Relaxed structures: K4Cd2CS2

Hydrostatic pressure was applied to K4Cd2CS2. The atoms and the lattice relaxed at each pressure.

K4Cd2CS2 (P4/mmm), unstable to distortion according to a learned potential, relaxed in PBE (VASP):
{"group": "P4/mmm", "cell": {"a": 5.005, "c": 10.086}, "sites": [["C", "1c", 0.5, 0.5, 0], ["Cd", "2f", 0, 0.5, 0], ["K", "2g", 0, 0, 0.3215], ["K", "2h", 0.5, 0.5, 0.3182], ["S", "2e", 0, 0.5, 0.5]]}

K4Cd2CS2 (P4/mmm), at 0.5 GPa, relaxed in PBE (VASP):
{"group": "P4/mmm", "cell": {"a": 4.969, "c": 9.976}, "sites": [["C", "1c", 0.5, 0.5, 0], ["Cd", "2f", 0, 0.5, 0], ["K", "2g", 0, 0, 0.3186], ["K", "2h", 0.5, 0.5, 0.3166], ["S", "2e", 0, 0.5, 0.5]]}

K4Cd2CS2 (P4/mmm), at 1 GPa, relaxed in PBE (VASP):
{"group": "P4/mmm", "cell": {"a": 4.934, "c": 9.885}, "sites": [["C", "1c", 0.5, 0.5, 0], ["Cd", "2f", 0, 0.5, 0], ["K", "2g", 0, 0, 0.316], ["K", "2h", 0.5, 0.5, 0.3154], ["S", "2e", 0, 0.5, 0.5]]}

K4Cd2CS2 (P4/mmm), at 1.5 GPa, relaxed in PBE (VASP):
{"group": "P4/mmm", "cell": {"a": 4.899, "c": 9.809}, "sites": [["C", "1c", 0.5, 0.5, 0], ["Cd", "2f", 0, 0.5, 0], ["K", "2g", 0, 0, 0.3135], ["K", "2h", 0.5, 0.5, 0.3142], ["S", "2e", 0, 0.5, 0.5]]}

K4Cd2CS2 (P4/mmm), at 2 GPa, relaxed in PBE (VASP):
{"group": "P4/mmm", "cell": {"a": 4.866, "c": 9.742}, "sites": [["C", "1c", 0.5, 0.5, 0], ["Cd", "2f", 0, 0.5, 0], ["K", "2g", 0, 0, 0.3113], ["K", "2h", 0.5, 0.5, 0.3131], ["S", "2e", 0, 0.5, 0.5]]}
